Relaxed structures from a DFT study of the aqueous cleavage of the Si-Si bond of SiH2(OH)-Si(GeH3)3 (a cluster model of SiGe) by HF2⁻; 3 further explicit waters

They can include metastable forms and fragments. Learned potentials proposed many of the starting structures.

The reactants' complex (2 F, 3 Ge, 19 H, 4 O and 2 Si atoms, charge -1, singlet), relaxed in B3LYP-D4 in a continuum of water:
30
pbc="F F F"
O -0.206 -0.259 1.839
Si 0.718 -1.527 1.303
Si 1.165 -1.431 -0.994
Ge 2.496 -3.337 -1.566
Ge 2.407 0.542 -1.526
Ge -0.858 -1.525 -2.267
F -1.712 3.254 3.269
F -3.437 1.825 2.818
O -2.539 0.362 0.761
O 0.26 2.499 1.59
O -1.32 2.424 -0.666
H -1.107 -0.1 1.421
H 0.055 -2.825 1.618
H 1.985 -1.459 2.075
H 2.85 -3.317 -3.069
H 3.815 -3.355 -0.764
H 1.739 -4.651 -1.272
H 2.763 0.568 -3.028
H 3.727 0.574 -0.725
H 1.615 1.823 -1.199
H -1.649 -0.206 -2.193
H -1.765 -2.664 -1.752
H -0.538 -1.808 -3.751
H -2.577 2.547 3.053
H -2.213 1.065 0.152
H -2.941 0.864 1.51
H -0.41 2.819 2.239
H 0.251 1.525 1.709
H -1.864 3.226 -0.687
H -0.709 2.549 0.104

The products' complex (2 F, 3 Ge, 19 H, 4 O and 2 Si atoms, charge -1, singlet), relaxed in B3LYP-D4 in a continuum of water:
30
pbc="F F F"
O 1.116 -1.738 0.967
Si 2.003 -2.77 -0.041
Si -0.232 2.06 0.428
Ge -1.12 4.268 0.198
Ge -0.119 1.045 -1.731
Ge 1.937 2.192 1.424
F 0.564 -3.783 -0.191
F 3.421 -1.759 0.108
O -1.501 -1.643 1.615
O -2.951 -1.397 -0.68
O -1.398 -3.297 -2.046
H -1.588 -0.843 2.155
H 1.986 -2.552 -1.509
H 2.727 -3.91 0.578
H -0.204 5.116 -0.709
H -2.527 4.24 -0.437
H -1.225 4.976 1.567
H 0.509 -0.358 -1.693
H -1.532 0.929 -2.345
H 0.729 1.934 -2.666
H 2.493 0.799 1.791
H 2.931 2.854 0.447
H 1.901 3.036 2.717
H 1.617 -0.963 1.264
H -2.429 -1.42 0.163
H -0.538 -1.681 1.374
H -2.784 -0.52 -1.056
H -1.13 1.274 1.317
H -0.688 -3.468 -1.394
H -1.965 -2.62 -1.614

An intermediate (2 F, 3 Ge, 19 H, 4 O and 2 Si atoms, charge -1, singlet), relaxed in B3LYP-D4 in a continuum of water:
30
pbc="F F F"
O -2.54 0.044 0.117
Si -1.332 -1.027 -0.744
Si 0.371 0.618 -0.801
Ge 2.637 -0.151 -0.846
Ge 0.105 1.787 -2.876
Ge 0.288 2.318 0.882
F -0.19 -2.185 -1.596
F -3.547 1.986 -0.785
O 0.684 -1.517 2.521
O 1.234 -3.257 0.422
O -1.672 -0.091 2.756
H -2.319 0.132 1.074
H -1.44 -2.038 0.338
H -2.223 -1.082 -1.932
H 3.11 -0.688 0.524
H 3.589 1.011 -1.221
H 2.861 -1.271 -1.886
H -1.275 2.474 -2.982
H 1.179 2.885 -3.062
H 0.226 0.823 -4.081
H -1.129 2.9 1.077
H 1.214 3.497 0.494
H 0.772 1.807 2.257
H -3.075 1.12 -0.373
H 0.887 -2.019 3.324
H 0.865 -2.141 1.776
H 2.177 -3.183 0.213
H 0.771 -2.911 -0.376
H -1.394 0.765 3.115
H -0.835 -0.609 2.668

An intermediate (2 F, 3 Ge, 19 H, 4 O and 2 Si atoms, charge -1, singlet), relaxed in B3LYP-D4 in a continuum of water:
30
pbc="F F F"
O 1.191 -2.054 -0.802
Si 0.358 -3.153 0.064
Si -0.704 1.467 0.62
Ge -2.052 3.005 1.911
Ge -0.227 0.001 2.48
Ge -2.585 0.245 -0.281
F 1.644 1.335 -3.301
F 0.126 -4.477 -0.859
O 0.156 -0.883 -2.898
O 3.243 -0.41 -0.004
O 2.157 1.818 -1.037
H 0.782 -1.593 -1.603
H 1.196 -3.585 1.194
H -0.996 -2.705 0.433
H -1.203 3.86 2.898
H -3.181 2.399 2.802
H -2.787 4.052 1.023
H -1.439 -0.647 3.217
H 0.68 -1.209 2.11
H 0.573 0.722 3.607
H -3.564 1.175 -1.06
H -2.202 -0.846 -1.328
H -3.493 -0.516 0.732
H 1.887 1.564 -2.282
H 0.654 -0.055 -3.092
H -0.731 -0.593 -2.624
H 2.557 -1.069 -0.268
H 4.056 -0.701 -0.443
H 1.278 1.835 -0.553
H 2.626 1.02 -0.659
